Relaxed surfaces of Pt2Bi3Te (P-3m1)

Miller indices refer to the conventional cell with roughly a = 8.2 Å, c = 5.6 Å. A slab's termination, or an adsorbate's site, needn't be the most stable one. Unless it was free, the lattice is the bulk crystal's, which may come from another functional.

A (0001) slab with O added as an adsorbate (12 Bi, 1 O, 8 Pt and 4 Te atoms), relaxed in RPBE with the first 12 atoms held:
25
Lattice="8.1211 0 0 -4.0605 7.0331 0 0 0 23.0655" pbc="T T F"
Bi 0 2.388 5.775
Bi -1.993 5.839 5.775
Bi 1.993 5.839 5.775
Te 4.061 2.344 6.106
Pt 0 0 7.174
Pt -2.017 3.524 7.371
Pt 2.017 3.524 7.371
Pt 0 7.018 7.371
Te 0 4.689 8.645
Bi 1.941 1.121 8.873
Bi 6.18 1.121 8.873
Bi 4.061 4.792 8.873
Bi -2.177 5.857 11.636
Bi 2.177 5.857 11.636
Bi 0 2.212 11.66
Te 4.061 2.371 11.96
Pt 0 6.985 12.988
Pt -2.012 3.493 13.257
Pt 2.012 3.493 13.257
Pt 4.061 7.017 13.35
Te 0 4.8 14.437
Bi 4.061 4.66 14.796
Bi 1.705 1.342 15.085
Bi 6.416 1.342 15.085
O 0 2.008 16.225

A (0001) slab with O added as an adsorbate (12 Bi, 1 O, 8 Pt and 4 Te atoms), relaxed in RPBE with the first 12 atoms held:
25
Lattice="8.1211 0 0 -4.0605 7.0331 0 0 0 23.0655" pbc="T T F"
Bi 0 2.388 5.775
Bi -1.993 5.839 5.775
Bi 1.993 5.839 5.775
Te 4.061 2.344 6.106
Pt 0 0 7.174
Pt -2.017 3.524 7.371
Pt 2.017 3.524 7.371
Pt 0 7.018 7.371
Te 0 4.689 8.645
Bi 1.941 1.121 8.873
Bi 6.18 1.121 8.873
Bi 4.061 4.792 8.873
Bi 0 2.604 11.308
Bi -2.267 5.768 11.842
Bi 2.267 5.768 11.842
Te 4.061 2.064 11.917
Pt 0 0.516 13.071
Pt 2.021 3.233 13.196
Pt 6.1 3.233 13.196
Pt 0 6.781 13.204
Te 0 4.45 14.498
Bi 2.193 0.959 14.904
Bi 5.928 0.959 14.904
Bi 4.061 4.064 14.919
O 4.061 2.082 15.888

A (0001) slab with O added as an adsorbate (12 Bi, 1 O, 8 Pt and 4 Te atoms), relaxed in RPBE with the first 12 atoms held:
25
Lattice="8.1211 0 0 -4.0605 7.0331 0 0 0 23.0655" pbc="T T F"
Bi 0 2.388 5.775
Bi -1.993 5.839 5.775
Bi 1.993 5.839 5.775
Te 4.061 2.344 6.106
Pt 0 0 7.174
Pt -2.017 3.524 7.371
Pt 2.017 3.524 7.371
Pt 0 7.018 7.371
Te 0 4.689 8.645
Bi 1.941 1.121 8.873
Bi 6.18 1.121 8.873
Bi 4.061 4.792 8.873
Bi 0 2.217 11.608
Bi -2.141 5.925 11.608
Bi 2.141 5.925 11.608
Te 4.061 2.344 11.783
Pt 4.061 0.043 13.123
Pt 2.068 3.495 13.123
Pt 6.053 3.495 13.123
Pt 0 0 13.353
Te 0 4.689 14.255
Bi 2.082 1.202 14.749
Bi 6.04 1.202 14.749
Bi 4.061 4.63 14.749
O 0 4.689 16.111

A (0001) slab (12 Bi, 8 Pt and 4 Te atoms), relaxed in RPBE with the first 12 atoms held:
24
Lattice="8.1211 0 0 -4.0605 7.0331 0 0 0 23.0655" pbc="T T F"
Bi 0 2.388 5.775
Bi -1.993 5.839 5.775
Bi 1.993 5.839 5.775
Te 4.061 2.344 6.106
Pt 0 0 7.174
Pt -2.017 3.524 7.371
Pt 2.017 3.524 7.371
Pt 0 7.018 7.371
Te 0 4.689 8.645
Bi 1.941 1.121 8.873
Bi 6.18 1.121 8.873
Bi 4.061 4.792 8.873
Bi 0 2.233 11.612
Bi -2.112 5.891 11.614
Bi 2.112 5.891 11.614
Te 4.061 2.328 11.854
Pt 4.061 0 13.135
Pt 2.043 3.493 13.134
Pt 6.079 3.493 13.134
Pt 4.061 7.017 13.291
Te 0 4.673 14.408
Bi 2.059 1.171 14.726
Bi 6.062 1.171 14.726
Bi 4.061 4.639 14.723
